Relaxed structures from a DFT study of an adlayer of HCOO on Mo(110)

They can include metastable forms and reference structures, such as a clean host or a free molecule. Learned potentials proposed many of the starting structures, and made any amorphous part.

A slab (CHMo64O2), relaxed in rev-vdW-DF2 with the first 32 atoms held:
68
Lattice="10.9074 0 0 -3.6358 10.2836 0 0 0 25" pbc="T T F"
Mo 0 0 6
Mo 2.727 0 6
Mo 5.454 0 6
Mo 8.181 0 6
Mo -0.909 2.571 6
Mo 1.818 2.571 6
Mo 4.545 2.571 6
Mo 7.272 2.571 6
Mo -1.818 5.142 6
Mo 0.909 5.142 6
Mo 3.636 5.142 6
Mo 6.363 5.142 6
Mo -2.727 7.713 6
Mo 0 7.713 6
Mo 2.727 7.713 6
Mo 5.454 7.713 6
Mo 0.909 1.285 8.226
Mo 3.636 1.285 8.226
Mo 6.363 1.285 8.226
Mo 9.089 1.285 8.226
Mo 0 3.856 8.226
Mo 2.727 3.856 8.226
Mo 5.454 3.856 8.226
Mo 8.181 3.856 8.226
Mo -0.909 6.427 8.226
Mo 1.818 6.427 8.226
Mo 4.545 6.427 8.226
Mo 7.272 6.427 8.226
Mo -1.818 8.998 8.226
Mo 0.909 8.998 8.226
Mo 3.636 8.998 8.226
Mo 6.363 8.998 8.226
Mo 9.976 2.543 10.416
Mo 6.363 5.143 10.44
Mo 2.734 7.743 10.44
Mo 2.73 -0.001 10.461
Mo 5.449 0.01 10.463
Mo 8.181 0 10.458
Mo 1.805 2.57 10.474
Mo 4.527 2.584 10.464
Mo 7.261 2.573 10.463
Mo -1.805 5.134 10.479
Mo 0.912 5.139 10.496
Mo 3.624 5.147 10.477
Mo -2.706 7.704 10.464
Mo 0.006 7.707 10.476
Mo 5.462 7.715 10.464
Mo -3.627 10.276 10.468
Mo 0.917 1.248 12.605
Mo 3.612 1.316 12.595
Mo 6.368 1.278 12.597
Mo 9.094 1.271 12.579
Mo -0.028 3.746 12.612
Mo 8.109 3.838 12.57
Mo 5.427 3.886 12.603
Mo 7.314 6.419 12.6
Mo 4.621 6.452 12.568
Mo 1.857 6.559 12.608
Mo -1.782 8.971 12.603
Mo 0.923 9.009 12.615
Mo 3.637 9.027 12.594
Mo 6.359 9.01 12.601
Mo 2.77 3.905 12.709
Mo -0.923 6.426 12.696
O -0.233 5.099 14.271
O 2.109 5.196 14.29
C 0.96 4.478 14.51
H 0.975 3.884 15.432

A slab (CHMo64O2), relaxed in rev-vdW-DF2 with the first 32 atoms held:
68
Lattice="10.9074 0 0 -3.6358 10.2836 0 0 0 25" pbc="T T F"
Mo 0 0 6
Mo 2.727 0 6
Mo 5.454 0 6
Mo 8.181 0 6
Mo -0.909 2.571 6
Mo 1.818 2.571 6
Mo 4.545 2.571 6
Mo 7.272 2.571 6
Mo -1.818 5.142 6
Mo 0.909 5.142 6
Mo 3.636 5.142 6
Mo 6.363 5.142 6
Mo -2.727 7.713 6
Mo 0 7.713 6
Mo 2.727 7.713 6
Mo 5.454 7.713 6
Mo 0.909 1.285 8.226
Mo 3.636 1.285 8.226
Mo 6.363 1.285 8.226
Mo 9.089 1.285 8.226
Mo 0 3.856 8.226
Mo 2.727 3.856 8.226
Mo 5.454 3.856 8.226
Mo 8.181 3.856 8.226
Mo -0.909 6.427 8.226
Mo 1.818 6.427 8.226
Mo 4.545 6.427 8.226
Mo 7.272 6.427 8.226
Mo -1.818 8.998 8.226
Mo 0.909 8.998 8.226
Mo 3.636 8.998 8.226
Mo 6.363 8.998 8.226
Mo 5.461 0.03 10.44
Mo 9.066 5.113 10.416
Mo 5.454 7.714 10.44
Mo 8.189 0.002 10.464
Mo -0.9 2.563 10.468
Mo 1.821 2.57 10.46
Mo 4.54 2.581 10.463
Mo 7.272 2.571 10.458
Mo 0.896 5.141 10.473
Mo 6.352 5.144 10.463
Mo 3.618 5.155 10.464
Mo -2.714 7.705 10.479
Mo 0.003 7.71 10.497
Mo 2.715 7.718 10.477
Mo -3.615 10.274 10.464
Mo -0.903 10.277 10.475
Mo 0.945 1.258 12.603
Mo 3.649 1.296 12.615
Mo 6.364 1.314 12.594
Mo 9.085 1.297 12.601
Mo 0.008 3.819 12.605
Mo 5.459 3.849 12.597
Mo 8.184 3.841 12.579
Mo 2.703 3.887 12.595
Mo -0.937 6.317 12.613
Mo 7.2 6.409 12.57
Mo 4.517 6.457 12.603
Mo 3.712 9.023 12.568
Mo 6.405 8.99 12.6
Mo 0.948 9.129 12.608
Mo 1.861 6.476 12.71
Mo -1.832 8.998 12.696
O -1.144 7.671 14.271
O 1.199 7.766 14.291
C 0.049 7.05 14.511
H 0.062 6.457 15.434

A slab (CHMo64O2), relaxed in rev-vdW-DF2 with the first 32 atoms held:
68
Lattice="10.9074 0 0 -3.6358 10.2836 0 0 0 25" pbc="T T F"
Mo 0 0 6
Mo 2.727 0 6
Mo 5.454 0 6
Mo 8.181 0 6
Mo -0.909 2.571 6
Mo 1.818 2.571 6
Mo 4.545 2.571 6
Mo 7.272 2.571 6
Mo -1.818 5.142 6
Mo 0.909 5.142 6
Mo 3.636 5.142 6
Mo 6.363 5.142 6
Mo -2.727 7.713 6
Mo 0 7.713 6
Mo 2.727 7.713 6
Mo 5.454 7.713 6
Mo 0.909 1.285 8.226
Mo 3.636 1.285 8.226
Mo 6.363 1.285 8.226
Mo 9.089 1.285 8.226
Mo 0 3.856 8.226
Mo 2.727 3.856 8.226
Mo 5.454 3.856 8.226
Mo 8.181 3.856 8.226
Mo -0.909 6.427 8.226
Mo 1.818 6.427 8.226
Mo 4.545 6.427 8.226
Mo 7.272 6.427 8.226
Mo -1.818 8.998 8.226
Mo 0.909 8.998 8.226
Mo 3.636 8.998 8.226
Mo 6.363 8.998 8.226
Mo 0.903 5.143 10.447
Mo -2.711 7.743 10.416
Mo 0.002 7.713 10.448
Mo 2.731 0.01 10.463
Mo 10.898 0.008 10.46
Mo 1.817 2.567 10.469
Mo 4.555 2.562 10.465
Mo 7.271 2.571 10.464
Mo 9.99 2.573 10.461
Mo -1.813 5.137 10.451
Mo 3.632 5.147 10.472
Mo 6.352 5.147 10.507
Mo 2.725 7.714 10.452
Mo 5.466 7.714 10.498
Mo 1.823 10.282 10.457
Mo 4.546 10.282 10.466
Mo 9.096 1.239 12.608
Mo 0.893 1.257 12.598
Mo 3.64 1.284 12.602
Mo 6.338 1.326 12.617
Mo 2.68 3.831 12.566
Mo 8.22 3.815 12.621
Mo -0.015 3.852 12.596
Mo -0.928 6.421 12.596
Mo 1.825 6.415 12.605
Mo 7.4 6.383 12.638
Mo -1.807 9.007 12.565
Mo 0.897 9.004 12.596
Mo 3.568 9.013 12.59
Mo 5.526 3.827 12.671
Mo 4.372 6.414 12.716
Mo 6.318 9.004 12.65
O 6.048 7.257 14.071
O 5.164 5.183 14.308
C 6.322 5.927 14.493
H 6.763 5.856 15.496

A slab (CHMo64O2), relaxed in rev-vdW-DF2 with the first 32 atoms held:
68
Lattice="10.9074 0 0 -3.6358 10.2836 0 0 0 25" pbc="T T F"
Mo 0 0 6
Mo 2.727 0 6
Mo 5.454 0 6
Mo 8.181 0 6
Mo -0.909 2.571 6
Mo 1.818 2.571 6
Mo 4.545 2.571 6
Mo 7.272 2.571 6
Mo -1.818 5.142 6
Mo 0.909 5.142 6
Mo 3.636 5.142 6
Mo 6.363 5.142 6
Mo -2.727 7.713 6
Mo 0 7.713 6
Mo 2.727 7.713 6
Mo 5.454 7.713 6
Mo 0.909 1.285 8.226
Mo 3.636 1.285 8.226
Mo 6.363 1.285 8.226
Mo 9.089 1.285 8.226
Mo 0 3.856 8.226
Mo 2.727 3.856 8.226
Mo 5.454 3.856 8.226
Mo 8.181 3.856 8.226
Mo -0.909 6.427 8.226
Mo 1.818 6.427 8.226
Mo 4.545 6.427 8.226
Mo 7.272 6.427 8.226
Mo -1.818 8.998 8.226
Mo 0.909 8.998 8.226
Mo 3.636 8.998 8.226
Mo 6.363 8.998 8.226
Mo 5.451 0.004 10.448
Mo 1.809 2.553 10.435
Mo 5.467 7.718 10.448
Mo 8.18 0.007 10.468
Mo 4.534 2.581 10.454
Mo 7.262 2.582 10.468
Mo 9.993 2.571 10.469
Mo -1.813 5.144 10.459
Mo 0.931 5.126 10.502
Mo 3.635 5.149 10.481
Mo 6.358 5.147 10.463
Mo -2.721 7.709 10.457
Mo 0.006 7.702 10.452
Mo 2.736 7.709 10.481
Mo -0.907 10.276 10.455
Mo 7.269 10.282 10.463
Mo 0.879 1.258 12.585
Mo 3.626 1.275 12.58
Mo 6.344 1.321 12.595
Mo 9.099 1.282 12.608
Mo -0.044 3.851 12.594
Mo 5.415 3.889 12.628
Mo 8.169 3.861 12.593
Mo -0.882 6.423 12.608
Mo 7.256 6.426 12.596
Mo -1.807 8.983 12.584
Mo 0.936 8.989 12.602
Mo 6.367 8.994 12.595
Mo 3.646 9.074 12.572
Mo 2.743 3.715 12.729
Mo 4.601 6.442 12.659
Mo 1.79 6.534 12.662
O 3.288 6.286 14.287
C 3.609 4.941 14.516
O 2.535 4.136 14.661
H 4.39 4.809 15.28

A slab (CHMo64O2), relaxed in rev-vdW-DF2 with the first 32 atoms held:
68
Lattice="10.9074 0 0 -3.6358 10.2836 0 0 0 25" pbc="T T F"
Mo 0 0 6
Mo 2.727 0 6
Mo 5.454 0 6
Mo 8.181 0 6
Mo -0.909 2.571 6
Mo 1.818 2.571 6
Mo 4.545 2.571 6
Mo 7.272 2.571 6
Mo -1.818 5.142 6
Mo 0.909 5.142 6
Mo 3.636 5.142 6
Mo 6.363 5.142 6
Mo -2.727 7.713 6
Mo 0 7.713 6
Mo 2.727 7.713 6
Mo 5.454 7.713 6
Mo 0.909 1.285 8.226
Mo 3.636 1.285 8.226
Mo 6.363 1.285 8.226
Mo 9.089 1.285 8.226
Mo 0 3.856 8.226
Mo 2.727 3.856 8.226
Mo 5.454 3.856 8.226
Mo 8.181 3.856 8.226
Mo -0.909 6.427 8.226
Mo 1.818 6.427 8.226
Mo 4.545 6.427 8.226
Mo 7.272 6.427 8.226
Mo -1.818 8.998 8.226
Mo 0.909 8.998 8.226
Mo 3.636 8.998 8.226
Mo 6.363 8.998 8.226
Mo 0 0.011 10.447
Mo 6.362 5.13 10.447
Mo 2.73 -0.001 10.465
Mo -0.91 2.574 10.457
Mo 1.819 2.571 10.466
Mo 4.543 2.571 10.466
Mo 7.273 2.568 10.457
Mo 0.904 5.144 10.46
Mo 3.633 5.142 10.465
Mo 9.073 5.154 10.462
Mo -0.001 7.713 10.458
Mo 2.727 7.713 10.458
Mo 5.475 7.704 10.488
Mo 8.159 7.721 10.488
Mo 1.822 10.282 10.46
Mo 4.561 10.271 10.462
Mo 0.917 1.314 12.591
Mo 3.646 1.289 12.604
Mo 6.363 1.283 12.595
Mo 9.112 1.273 12.582
Mo 5.445 3.827 12.591
Mo -0.001 3.859 12.595
Mo 2.716 3.853 12.604
Mo 8.158 3.869 12.582
Mo -0.894 6.438 12.59
Mo 1.809 6.429 12.6
Mo 4.512 6.396 12.564
Mo -1.785 9.029 12.565
Mo 0.918 8.997 12.6
Mo 3.621 8.987 12.59
Mo 7.304 6.383 12.722
Mo 6.33 9.043 12.723
O 7.078 6.622 14.804
O 6.558 8.804 14.804
C 6.818 7.713 15.396
H 6.817 7.712 16.499

A slab (C3H3Mo64O6), relaxed in rev-vdW-DF2 with the first 32 atoms held:
76
Lattice="10.9074 0 0 -3.6358 10.2836 0 0 0 25" pbc="T T F"
Mo 0 0 6
Mo 2.727 0 6
Mo 5.454 0 6
Mo 8.181 0 6
Mo -0.909 2.571 6
Mo 1.818 2.571 6
Mo 4.545 2.571 6
Mo 7.272 2.571 6
Mo -1.818 5.142 6
Mo 0.909 5.142 6
Mo 3.636 5.142 6
Mo 6.363 5.142 6
Mo -2.727 7.713 6
Mo 0 7.713 6
Mo 2.727 7.713 6
Mo 5.454 7.713 6
Mo 0.909 1.285 8.226
Mo 3.636 1.285 8.226
Mo 6.363 1.285 8.226
Mo 9.089 1.285 8.226
Mo 0 3.856 8.226
Mo 2.727 3.856 8.226
Mo 5.454 3.856 8.226
Mo 8.181 3.856 8.226
Mo -0.909 6.427 8.226
Mo 1.818 6.427 8.226
Mo 4.545 6.427 8.226
Mo 7.272 6.427 8.226
Mo -1.818 8.998 8.226
Mo 0.909 8.998 8.226
Mo 3.636 8.998 8.226
Mo 6.363 8.998 8.226
Mo 4.517 2.596 10.409
Mo -2.718 7.705 10.401
Mo 2.733 7.74 10.435
Mo 4.548 10.28 10.437
Mo 5.455 0.025 10.46
Mo 1.809 2.572 10.49
Mo 7.264 2.576 10.482
Mo 9.972 2.551 10.45
Mo -1.809 5.135 10.488
Mo 0.917 5.137 10.476
Mo 6.37 5.138 10.486
Mo 3.641 5.17 10.474
Mo 0.019 7.709 10.497
Mo 5.469 7.702 10.479
Mo -3.632 10.274 10.473
Mo -0.903 10.281 10.476
Mo 6.397 1.212 12.566
Mo 3.668 1.313 12.618
Mo 9.074 1.254 12.597
Mo -0.103 3.752 12.611
Mo 5.331 3.8 12.578
Mo -0.879 6.366 12.648
Mo 7.356 6.438 12.615
Mo 1.909 6.463 12.636
Mo -1.884 8.904 12.578
Mo 3.636 8.975 12.574
Mo 6.338 9.038 12.585
Mo 0.898 1.206 12.665
Mo 8.121 3.781 12.721
Mo 2.694 3.88 12.681
Mo 4.589 6.458 12.691
Mo 0.875 9.041 12.706
O 2.365 1.004 14.278
O 1.269 3.922 14.303
O 6.666 3.93 14.312
O 0.57 6.164 14.274
O 6.063 6.198 14.298
O -0.555 9.051 14.315
C 3.366 0.096 14.517
C 1.565 5.248 14.515
C 7.013 5.238 14.522
H 3.926 0.297 15.439
H 2.114 5.435 15.446
H 7.599 5.406 15.434

A slab (C3H3Mo64O6), relaxed in rev-vdW-DF2 with the first 32 atoms held:
76
Lattice="10.9074 0 0 -3.6358 10.2836 0 0 0 25" pbc="T T F"
Mo 0 0 6
Mo 2.727 0 6
Mo 5.454 0 6
Mo 8.181 0 6
Mo -0.909 2.571 6
Mo 1.818 2.571 6
Mo 4.545 2.571 6
Mo 7.272 2.571 6
Mo -1.818 5.142 6
Mo 0.909 5.142 6
Mo 3.636 5.142 6
Mo 6.363 5.142 6
Mo -2.727 7.713 6
Mo 0 7.713 6
Mo 2.727 7.713 6
Mo 5.454 7.713 6
Mo 0.909 1.285 8.226
Mo 3.636 1.285 8.226
Mo 6.363 1.285 8.226
Mo 9.089 1.285 8.226
Mo 0 3.856 8.226
Mo 2.727 3.856 8.226
Mo 5.454 3.856 8.226
Mo 8.181 3.856 8.226
Mo -0.909 6.427 8.226
Mo 1.818 6.427 8.226
Mo 4.545 6.427 8.226
Mo 7.272 6.427 8.226
Mo -1.818 8.998 8.226
Mo 0.909 8.998 8.226
Mo 3.636 8.998 8.226
Mo 6.363 8.998 8.226
Mo 4.534 2.612 10.413
Mo 9.996 2.551 10.413
Mo 6.368 5.136 10.44
Mo 8.165 7.684 10.44
Mo 2.711 7.75 10.411
Mo 5.466 0.016 10.486
Mo 1.828 2.573 10.498
Mo 7.285 2.56 10.464
Mo -1.806 5.122 10.471
Mo 0.915 5.137 10.489
Mo 3.633 5.175 10.469
Mo 0.006 7.71 10.486
Mo 5.446 7.724 10.492
Mo -3.617 10.278 10.482
Mo -0.898 10.279 10.474
Mo 4.556 10.27 10.495
Mo 0.914 1.224 12.646
Mo 9.122 1.228 12.648
Mo 3.699 1.326 12.635
Mo 6.322 1.388 12.61
Mo -0.099 3.704 12.607
Mo 5.454 3.837 12.576
Mo 8.168 3.841 12.6
Mo 7.292 6.349 12.597
Mo 4.566 6.388 12.559
Mo 1.866 6.478 12.626
Mo -1.894 8.885 12.609
Mo 2.714 3.889 12.69
Mo -0.938 6.344 12.662
Mo 3.569 8.937 12.691
Mo 6.41 8.894 12.711
Mo 0.893 8.993 12.668
O 7.552 0.429 14.065
O 2.351 1.026 14.27
O 1.284 3.922 14.288
O 0.52 6.141 14.253
O -0.513 9.091 14.291
O 5.121 8.825 14.371
C 3.379 0.143 14.512
C 1.542 5.256 14.501
C 5.185 10.196 14.461
H 9.156 0.298 15.435
H 2.076 5.46 15.438
H 3.909 0.342 15.452

A slab (C3H3Mo64O6), relaxed in rev-vdW-DF2 with the first 32 atoms held:
76
Lattice="10.9074 0 0 -3.6358 10.2836 0 0 0 25" pbc="T T F"
Mo 0 0 6
Mo 2.727 0 6
Mo 5.454 0 6
Mo 8.181 0 6
Mo -0.909 2.571 6
Mo 1.818 2.571 6
Mo 4.545 2.571 6
Mo 7.272 2.571 6
Mo -1.818 5.142 6
Mo 0.909 5.142 6
Mo 3.636 5.142 6
Mo 6.363 5.142 6
Mo -2.727 7.713 6
Mo 0 7.713 6
Mo 2.727 7.713 6
Mo 5.454 7.713 6
Mo 0.909 1.285 8.226
Mo 3.636 1.285 8.226
Mo 6.363 1.285 8.226
Mo 9.089 1.285 8.226
Mo 0 3.856 8.226
Mo 2.727 3.856 8.226
Mo 5.454 3.856 8.226
Mo 8.181 3.856 8.226
Mo -0.909 6.427 8.226
Mo 1.818 6.427 8.226
Mo 4.545 6.427 8.226
Mo 7.272 6.427 8.226
Mo -1.818 8.998 8.226
Mo 0.909 8.998 8.226
Mo 3.636 8.998 8.226
Mo 6.363 8.998 8.226
Mo 4.56 2.566 10.396
Mo 0.907 5.135 10.436
Mo 2.707 7.678 10.424
Mo 8.165 7.743 10.4
Mo -0.005 0.018 10.486
Mo 2.735 0.001 10.49
Mo 8.179 -0.001 10.484
Mo -0.894 2.585 10.452
Mo 1.831 2.561 10.479
Mo 7.287 2.568 10.483
Mo 3.643 5.129 10.469
Mo 6.368 5.142 10.477
Mo -1.819 5.166 10.466
Mo -0.009 7.719 10.479
Mo 5.44 7.715 10.497
Mo 1.823 10.266 10.496
Mo 3.719 1.32 12.61
Mo 9.182 1.353 12.63
Mo 0.008 3.844 12.585
Mo 5.427 3.784 12.588
Mo 2.709 3.902 12.574
Mo -0.874 6.366 12.571
Mo 1.798 6.411 12.581
Mo 7.31 6.496 12.606
Mo 3.545 8.899 12.634
Mo -1.927 8.96 12.59
Mo 0.934 1.321 12.702
Mo 6.419 1.306 12.652
Mo 8.15 3.893 12.695
Mo 4.522 6.347 12.664
Mo 0.842 8.899 12.708
Mo 6.369 9.054 12.663
O 2.427 1.087 14.296
O 7.789 1.105 14.284
O 6.743 3.985 14.328
O 5.988 6.204 14.271
O -0.581 9.111 14.309
O 4.912 9.171 14.268
C 3.39 0.142 14.518
C 7.005 5.318 14.515
C 3.89 10.055 14.512
H 3.967 0.314 15.436
H 7.572 5.54 15.428
H 3.362 9.864 15.455

A slab (C3H3Mo64O6), relaxed in rev-vdW-DF2 with the first 32 atoms held:
76
Lattice="10.9074 0 0 -3.6358 10.2836 0 0 0 25" pbc="T T F"
Mo 0 0 6
Mo 2.727 0 6
Mo 5.454 0 6
Mo 8.181 0 6
Mo -0.909 2.571 6
Mo 1.818 2.571 6
Mo 4.545 2.571 6
Mo 7.272 2.571 6
Mo -1.818 5.142 6
Mo 0.909 5.142 6
Mo 3.636 5.142 6
Mo 6.363 5.142 6
Mo -2.727 7.713 6
Mo 0 7.713 6
Mo 2.727 7.713 6
Mo 5.454 7.713 6
Mo 0.909 1.285 8.226
Mo 3.636 1.285 8.226
Mo 6.363 1.285 8.226
Mo 9.089 1.285 8.226
Mo 0 3.856 8.226
Mo 2.727 3.856 8.226
Mo 5.454 3.856 8.226
Mo 8.181 3.856 8.226
Mo -0.909 6.427 8.226
Mo 1.818 6.427 8.226
Mo 4.545 6.427 8.226
Mo 7.272 6.427 8.226
Mo -1.818 8.998 8.226
Mo 0.909 8.998 8.226
Mo 3.636 8.998 8.226
Mo 6.363 8.998 8.226
Mo 5.427 0.025 10.407
Mo -1.809 5.133 10.4
Mo 3.642 5.169 10.434
Mo 5.456 7.709 10.437
Mo 7.246 10.263 10.45
Mo 2.717 0.001 10.49
Mo 8.172 0.005 10.482
Mo -0.9 2.563 10.489
Mo 1.826 2.566 10.476
Mo 4.55 2.599 10.475
Mo 7.278 2.567 10.486
Mo 0.927 5.138 10.497
Mo 6.378 5.131 10.478
Mo -2.722 7.702 10.473
Mo 0.006 7.71 10.476
Mo 2.728 7.738 10.46
Mo 0.808 1.181 12.611
Mo 6.241 1.229 12.578
Mo 0.028 3.796 12.648
Mo 2.817 3.893 12.636
Mo 8.264 3.868 12.615
Mo -0.973 6.333 12.579
Mo 4.545 6.404 12.574
Mo 7.247 6.467 12.585
Mo 3.67 8.924 12.566
Mo 0.941 9.027 12.616
Mo 6.346 8.968 12.597
Mo 9.032 1.208 12.719
Mo 3.604 1.307 12.68
Mo 5.497 3.887 12.691
Mo 1.785 6.468 12.705
Mo -1.829 8.918 12.665
O 2.18 1.354 14.301
O 7.577 1.364 14.31
O 1.476 3.594 14.273
O 6.968 3.63 14.299
O 0.355 6.487 14.314
O -0.364 8.722 14.278
C 2.473 2.68 14.514
C 7.921 2.673 14.522
C 0.638 7.815 14.516
H 8.506 2.84 15.435
H 3.021 2.868 15.447
H 1.199 8.017 15.438

A slab (C4H4Mo64O8), relaxed in rev-vdW-DF2 with the first 32 atoms held:
80
Lattice="10.9074 0 0 -3.6358 10.2836 0 0 0 25" pbc="T T F"
Mo 0 0 6
Mo 2.727 0 6
Mo 5.454 0 6
Mo 8.181 0 6
Mo -0.909 2.571 6
Mo 1.818 2.571 6
Mo 4.545 2.571 6
Mo 7.272 2.571 6
Mo -1.818 5.142 6
Mo 0.909 5.142 6
Mo 3.636 5.142 6
Mo 6.363 5.142 6
Mo -2.727 7.713 6
Mo 0 7.713 6
Mo 2.727 7.713 6
Mo 5.454 7.713 6
Mo 0.909 1.285 8.226
Mo 3.636 1.285 8.226
Mo 6.363 1.285 8.226
Mo 9.089 1.285 8.226
Mo 0 3.856 8.226
Mo 2.727 3.856 8.226
Mo 5.454 3.856 8.226
Mo 8.181 3.856 8.226
Mo -0.909 6.427 8.226
Mo 1.818 6.427 8.226
Mo 4.545 6.427 8.226
Mo 7.272 6.427 8.226
Mo -1.818 8.998 8.226
Mo 0.909 8.998 8.226
Mo 3.636 8.998 8.226
Mo 6.363 8.998 8.226
Mo 4.532 2.579 10.42
Mo 9.987 2.579 10.42
Mo 2.715 7.72 10.42
Mo 8.168 7.721 10.42
Mo 0.01 0.014 10.465
Mo 5.463 0.014 10.466
Mo 1.823 2.57 10.492
Mo 7.277 2.57 10.492
Mo 0.921 5.139 10.468
Mo 6.375 5.139 10.469
Mo -1.808 5.155 10.464
Mo 3.646 5.156 10.465
Mo 0.005 7.712 10.492
Mo 5.459 7.712 10.491
Mo -0.897 10.281 10.469
Mo 4.557 10.28 10.469
Mo 0.95 1.213 12.649
Mo 6.404 1.212 12.649
Mo 3.697 1.285 12.623
Mo 9.151 1.284 12.623
Mo -0.104 3.778 12.579
Mo 5.349 3.777 12.579
Mo -0.869 6.354 12.648
Mo 1.877 6.425 12.623
Mo 4.584 6.354 12.649
Mo 7.332 6.426 12.623
Mo -1.924 8.919 12.579
Mo 3.53 8.919 12.578
Mo 2.678 3.877 12.702
Mo 8.134 3.874 12.702
Mo 0.861 9.017 12.701
Mo 6.315 9.016 12.702
O 2.413 0.989 14.288
O 7.868 0.986 14.289
O 1.235 3.866 14.313
O 6.688 3.867 14.312
O 0.595 6.129 14.289
O 6.048 6.129 14.288
O -0.585 9.011 14.312
O 4.87 9.007 14.312
C 3.385 0.043 14.516
C 8.839 0.04 14.517
C 1.567 5.183 14.517
C 7.021 5.183 14.516
H 3.953 0.22 15.438
H 9.408 0.217 15.438
H 2.136 5.361 15.438
H 7.59 5.36 15.438

A slab (C4H4Mo64O8), relaxed in rev-vdW-DF2 with the first 32 atoms held:
80
Lattice="10.9074 0 0 -3.6358 10.2836 0 0 0 25" pbc="T T F"
Mo 0 0 6
Mo 2.727 0 6
Mo 5.454 0 6
Mo 8.181 0 6
Mo -0.909 2.571 6
Mo 1.818 2.571 6
Mo 4.545 2.571 6
Mo 7.272 2.571 6
Mo -1.818 5.142 6
Mo 0.909 5.142 6
Mo 3.636 5.142 6
Mo 6.363 5.142 6
Mo -2.727 7.713 6
Mo 0 7.713 6
Mo 2.727 7.713 6
Mo 5.454 7.713 6
Mo 0.909 1.285 8.226
Mo 3.636 1.285 8.226
Mo 6.363 1.285 8.226
Mo 9.089 1.285 8.226
Mo 0 3.856 8.226
Mo 2.727 3.856 8.226
Mo 5.454 3.856 8.226
Mo 8.181 3.856 8.226
Mo -0.909 6.427 8.226
Mo 1.818 6.427 8.226
Mo 4.545 6.427 8.226
Mo 7.272 6.427 8.226
Mo -1.818 8.998 8.226
Mo 0.909 8.998 8.226
Mo 3.636 8.998 8.226
Mo 6.363 8.998 8.226
Mo 10.891 0.028 10.408
Mo 3.625 5.131 10.425
Mo 9.072 5.171 10.408
Mo 1.807 10.272 10.426
Mo 2.734 0.009 10.488
Mo 8.194 0 10.489
Mo -0.894 2.588 10.488
Mo 1.836 2.556 10.478
Mo 4.567 2.572 10.47
Mo 7.287 2.564 10.474
Mo 6.377 5.141 10.489
Mo 0.915 5.15 10.488
Mo -2.71 7.73 10.486
Mo 0.019 7.698 10.478
Mo 2.748 7.714 10.469
Mo 5.47 7.706 10.474
Mo 6.271 1.148 12.598
Mo 2.748 3.757 12.641
Mo 5.471 3.775 12.638
Mo -0.048 3.899 12.569
Mo 8.221 3.871 12.626
Mo 4.45 6.288 12.597
Mo 0.931 8.899 12.643
Mo 3.654 8.915 12.638
Mo -1.865 9.039 12.568
Mo 6.401 9.011 12.625
Mo 0.874 1.204 12.678
Mo 3.696 1.217 12.71
Mo 9.072 1.271 12.679
Mo -0.945 6.347 12.679
Mo 1.877 6.36 12.711
Mo 7.256 6.421 12.683
O 1.257 3.023 14.078
O -0.555 8.168 14.081
O 7.658 1.32 14.297
O 6.906 3.545 14.27
O 5.835 6.444 14.298
O 5.098 8.675 14.272
O 2.396 1.066 14.37
O 0.576 6.205 14.371
C 2.492 2.436 14.469
C 7.928 2.653 14.506
C 0.676 7.575 14.471
C 6.114 7.774 14.505
H 2.85 2.804 15.441
H 8.469 2.857 15.439
H 1.038 7.94 15.442
H 6.661 7.975 15.435

A slab (C6H6Mo64O12), relaxed in rev-vdW-DF2 with the first 32 atoms held:
88
Lattice="10.9074 0 0 -3.6358 10.2836 0 0 0 25" pbc="T T F"
Mo 0 0 6
Mo 2.727 0 6
Mo 5.454 0 6
Mo 8.181 0 6
Mo -0.909 2.571 6
Mo 1.818 2.571 6
Mo 4.545 2.571 6
Mo 7.272 2.571 6
Mo -1.818 5.142 6
Mo 0.909 5.142 6
Mo 3.636 5.142 6
Mo 6.363 5.142 6
Mo -2.727 7.713 6
Mo 0 7.713 6
Mo 2.727 7.713 6
Mo 5.454 7.713 6
Mo 0.909 1.285 8.226
Mo 3.636 1.285 8.226
Mo 6.363 1.285 8.226
Mo 9.089 1.285 8.226
Mo 0 3.856 8.226
Mo 2.727 3.856 8.226
Mo 5.454 3.856 8.226
Mo 8.181 3.856 8.226
Mo -0.909 6.427 8.226
Mo 1.818 6.427 8.226
Mo 4.545 6.427 8.226
Mo 7.272 6.427 8.226
Mo -1.818 8.998 8.226
Mo 0.909 8.998 8.226
Mo 3.636 8.998 8.226
Mo 6.363 8.998 8.226
Mo 5.451 0.003 10.432
Mo -0.903 2.584 10.43
Mo 1.834 2.586 10.438
Mo 6.388 5.146 10.448
Mo -1.815 5.152 10.45
Mo 2.714 7.703 10.391
Mo -0.901 10.255 10.412
Mo 8.161 0.02 10.496
Mo 10.897 0.009 10.496
Mo 4.55 2.564 10.489
Mo 7.277 2.576 10.513
Mo 0.924 5.141 10.48
Mo 3.667 5.129 10.481
Mo -0.018 7.703 10.506
Mo 5.436 7.706 10.45
Mo -2.717 7.756 10.459
Mo 0.985 1.217 12.542
Mo -0.065 3.892 12.535
Mo 7.333 6.432 12.526
Mo 3.64 1.268 12.55
Mo 1.91 6.382 12.618
Mo 4.549 6.425 12.599
Mo 0.896 8.992 12.564
Mo 3.564 8.974 12.569
Mo 5.429 3.841 12.682
Mo 8.182 3.825 12.67
Mo -0.838 6.436 12.745
Mo 6.24 9.022 12.673
Mo 6.407 1.241 12.819
Mo 9.129 1.401 12.755
Mo 2.728 3.879 12.832
Mo -1.959 8.948 12.794
O 6.04 6.247 14.24
O -0.178 1.182 14.295
O 1.154 3.811 14.345
O 6.906 4.07 14.335
O 4.708 9.176 14.316
O 7.779 1.17 14.438
O 4.806 1.399 14.355
O 4.141 3.645 14.434
O 0.749 6.105 14.363
O 7.506 9.155 14.386
C 0.683 0.147 14.547
C 7.095 5.419 14.497
C 3.763 10.142 14.543
C 3.829 2.32 14.556
C 1.621 5.074 14.554
O -1.207 7.827 14.598
O 0.767 8.899 14.734
C -0.169 8.243 15.246
H 1.294 0.302 15.448
H 3.157 2.094 15.397
H 2.26 5.185 15.442
H 7.679 5.703 15.383
H 3.094 9.932 15.389
H -0.142 8.022 16.326
